Relaxed crystal structures

MnPd2Cu5 (Pbam), relaxed in OFR2:
{"group": "Pbam", "cell": {"a": 5.218, "b": 10.431, "c": 3.675}, "sites": [["Mn", "2a", 0, 0, 0], ["Pd", "4h", 0.2482, 0.3753, 0.5], ["Cu", "2c", 0, 0.5, 0], ["Cu", "4g", 0.003, 0.749, 0], ["Cu", "4h", 0.2473, 0.6276, 0.5]]}
